Relaxed crystal structures

Zr3V4Fe2 (P-1), relaxed in PBEsol:
{"group": "P-1", "cell": {"a": 4.976, "b": 5.046, "c": 12.406, "alpha": 89.08, "beta": 88.41, "gamma": 60.9}, "sites": [["Zr", "2i", 0.0085, 0.4929, 0.1207], ["Zr", "2i", 0.332, 0.8326, 0.543], ["Zr", "2i", 0.3328, 0.8404, 0.795], ["V", "1a", 0, 0, 0], ["V", "1g", 0, 0.5, 0.5], ["V", "2i", 0.1692, 0.1599, 0.331], ["V", "2i", 0.3316, 0.3372, 0.6686], ["V", "2i", 0.3403, 0.8221, 0.1612], ["Fe", "1d", 0.5, 0, 0], ["Fe", "1e", 0.5, 0.5, 0], ["Fe", "2i", 0.1679, 0.6628, 0.331]]}
